Relaxed structures: Fm-3m PbSe(100) on Cmcm InI(010)

5 cells of PbSe(100) on 4 of InI(010), with [031] along [001]; the film is strained by −0.1% and −3.0% in the plane and +0.6% along its normal. The learned potential PET-MAD placed the film on the substrate, for up to three pairs of terminations. DFT then relaxed up to 6 Å on each side of the interface, with the rest of the substrate held and the rest of the film rigid, and the same atoms of each slab alone.

The interface (32 I, 32 In, 40 Pb and 40 Se atoms), relaxed in r2SCAN+rVV10:
144
Lattice="9.422 0 0 0 9.7038 0 0 0 60.48" pbc="T T F"
In 1.186 4.851 6.573
In 5.897 4.851 6.573
In 1.186 9.703 6.573
In 5.897 9.703 6.573
I 3.544 2.431 7.146
I 8.255 2.431 7.146
I 3.544 7.283 7.146
I 8.255 7.283 7.146
I 1.181 0 9.781
I 5.893 0 9.781
I 1.181 4.852 9.781
I 5.893 4.852 9.781
In 3.527 2.416 10.361
In 8.238 2.416 10.361
In 3.527 7.268 10.361
In 8.238 7.268 10.361
In 1.178 2.426 12.876
In 5.889 2.426 12.876
In 1.178 7.278 12.876
In 5.889 7.278 12.876
I 3.533 0 13.464
I 8.244 0 13.464
I 3.533 4.852 13.464
I 8.244 4.852 13.464
I 1.178 2.426 16.084
I 5.889 2.426 16.084
I 1.178 7.278 16.084
I 5.889 7.278 16.084
In 3.533 0 16.672
In 8.244 0 16.672
In 3.533 4.852 16.672
In 8.244 4.852 16.672
In 1.178 0 19.19
In 5.889 0 19.19
In 1.178 4.852 19.19
In 5.889 4.852 19.19
I 3.533 2.426 19.779
I 8.244 2.426 19.779
I 3.533 7.278 19.779
I 8.244 7.278 19.779
I 1.178 0 22.398
I 5.889 0 22.398
I 1.178 4.852 22.398
I 5.889 4.852 22.398
In 3.533 2.426 22.986
In 8.244 2.426 22.986
In 3.533 7.278 22.986
In 8.244 7.278 22.986
In 1.179 2.444 25.516
In 5.89 2.439 25.495
In 1.179 7.291 25.458
In 5.891 7.298 25.516
I 3.551 0.021 26.065
I 8.238 0.031 26.068
I 3.552 4.839 26.063
I 8.217 4.846 26.062
I 1.178 7.277 28.563
I 1.182 2.443 28.725
I 5.891 7.297 28.746
I 5.887 2.425 28.862
In 8.347 0.09 29.302
In 3.449 4.788 29.295
In 8.185 4.965 29.287
In 3.586 9.605 29.292
Pb 2.099 0.515 32.385
Se 8.713 1.492 32.366
Pb 5.892 2.44 32.399
Se 3.073 3.396 32.368
Pb 0.263 4.365 32.383
Se 6.818 5.346 32.371
Pb 4.017 6.36 32.378
Se 1.182 7.297 32.383
Pb 7.766 8.225 32.378
Se 4.967 9.248 32.369
Se 2.125 0.507 35.317
Pb 8.712 1.467 35.339
Pb 3.073 3.419 35.34
Se 0.238 4.382 35.315
Pb 6.838 5.346 35.344
Se 4.011 6.325 35.314
Pb 1.181 7.295 35.316
Se 7.774 8.267 35.313
Pb 4.947 9.243 35.343
Se 5.892 2.444 35.376
Pb 2.126 0.504 38.485
Se 8.722 1.474 38.485
Pb 5.895 2.445 38.485
Se 3.068 3.415 38.485
Pb 0.242 4.385 38.485
Se 6.837 5.356 38.485
Pb 4.011 6.326 38.485
Se 1.184 7.296 38.485
Pb 7.779 8.267 38.485
Se 4.953 9.237 38.485
Se 2.126 0.504 41.578
Pb 8.722 1.474 41.578
Se 5.895 2.445 41.578
Pb 3.068 3.415 41.578
Se 0.242 4.385 41.578
Pb 6.837 5.356 41.578
Se 4.011 6.326 41.578
Pb 1.184 7.296 41.578
Se 7.779 8.267 41.578
Pb 4.953 9.237 41.578
Pb 2.126 0.504 44.67
Se 8.722 1.474 44.67
Pb 5.895 2.445 44.67
Se 3.068 3.415 44.67
Pb 0.242 4.385 44.67
Se 6.837 5.356 44.67
Pb 4.011 6.326 44.67
Se 1.184 7.296 44.67
Pb 7.779 8.267 44.67
Se 4.953 9.237 44.67
Se 2.126 0.504 47.762
Pb 8.722 1.474 47.762
Se 5.895 2.445 47.762
Pb 3.068 3.415 47.762
Se 0.242 4.385 47.762
Pb 6.837 5.356 47.762
Se 4.011 6.326 47.762
Pb 1.184 7.296 47.762
Se 7.779 8.267 47.762
Pb 4.953 9.237 47.762
Pb 2.129 0.497 50.966
Se 8.725 1.468 50.956
Pb 5.898 2.438 50.966
Se 3.072 3.409 50.956
Pb 0.244 4.379 50.966
Se 6.841 5.349 50.956
Pb 4.013 6.319 50.966
Se 1.187 7.29 50.956
Pb 7.782 8.26 50.966
Se 4.956 9.231 50.956
Se 2.133 0.498 53.882
Pb 8.724 1.466 53.862
Se 5.902 2.439 53.882
Pb 3.071 3.407 53.862
Se 0.249 4.38 53.882
Pb 6.839 5.347 53.862
Se 4.018 6.321 53.882
Pb 1.186 7.288 53.862
Se 7.787 8.262 53.882
Pb 4.955 9.229 53.862

The strained slab of Fm-3m PbSe(100) alone (40 Pb and 40 Se atoms), relaxed in r2SCAN+rVV10:
80
Lattice="9.422 0 0 0 9.7038 0 0 0 34.56" pbc="T T F"
Se 8.72 1.464 6.514
Se 3.067 3.405 6.514
Se 6.836 5.346 6.514
Se 1.183 7.287 6.514
Se 4.952 9.227 6.514
Pb 2.125 0.492 6.572
Pb 5.894 2.433 6.572
Pb 0.24 4.374 6.572
Pb 4.009 6.314 6.572
Pb 7.778 8.255 6.572
Se 2.123 0.496 9.487
Pb 8.718 1.466 9.462
Se 5.892 2.437 9.487
Pb 3.065 3.407 9.462
Se 0.239 4.377 9.487
Pb 6.834 5.347 9.462
Se 4.008 6.318 9.487
Pb 1.181 7.288 9.462
Se 7.777 8.259 9.487
Pb 4.95 9.229 9.462
Pb 2.125 0.505 12.643
Se 8.72 1.475 12.643
Pb 5.894 2.445 12.643
Se 3.067 3.416 12.643
Pb 0.241 4.386 12.643
Se 6.836 5.356 12.643
Pb 4.009 6.327 12.643
Se 1.183 7.297 12.643
Pb 7.778 8.268 12.643
Se 4.952 9.238 12.643
Se 2.125 0.505 15.735
Pb 8.72 1.475 15.735
Se 5.894 2.445 15.735
Pb 3.067 3.416 15.735
Se 0.241 4.386 15.735
Pb 6.836 5.356 15.735
Se 4.009 6.327 15.735
Pb 1.183 7.297 15.735
Se 7.778 8.268 15.735
Pb 4.952 9.238 15.735
Pb 2.125 0.505 18.828
Se 8.72 1.475 18.828
Pb 5.894 2.445 18.828
Se 3.067 3.416 18.828
Pb 0.241 4.386 18.828
Se 6.836 5.356 18.828
Pb 4.009 6.327 18.828
Se 1.183 7.297 18.828
Pb 7.778 8.268 18.828
Se 4.952 9.238 18.828
Se 2.125 0.505 21.92
Pb 8.72 1.475 21.92
Se 5.894 2.445 21.92
Pb 3.067 3.416 21.92
Se 0.241 4.386 21.92
Pb 6.836 5.356 21.92
Se 4.009 6.327 21.92
Pb 1.183 7.297 21.92
Se 7.778 8.268 21.92
Pb 4.952 9.238 21.92
Pb 2.127 0.498 25.124
Se 8.723 1.469 25.114
Pb 5.896 2.439 25.124
Se 3.07 3.409 25.114
Pb 0.243 4.379 25.124
Se 6.839 5.35 25.114
Pb 4.012 6.32 25.124
Se 1.186 7.291 25.114
Pb 7.781 8.261 25.124
Se 4.955 9.232 25.114
Se 2.132 0.499 28.04
Pb 8.722 1.467 28.02
Se 5.901 2.44 28.04
Pb 3.069 3.408 28.02
Se 0.248 4.381 28.04
Pb 6.838 5.348 28.02
Se 4.016 6.322 28.04
Pb 1.185 7.289 28.02
Se 7.785 8.262 28.04
Pb 4.954 9.23 28.02
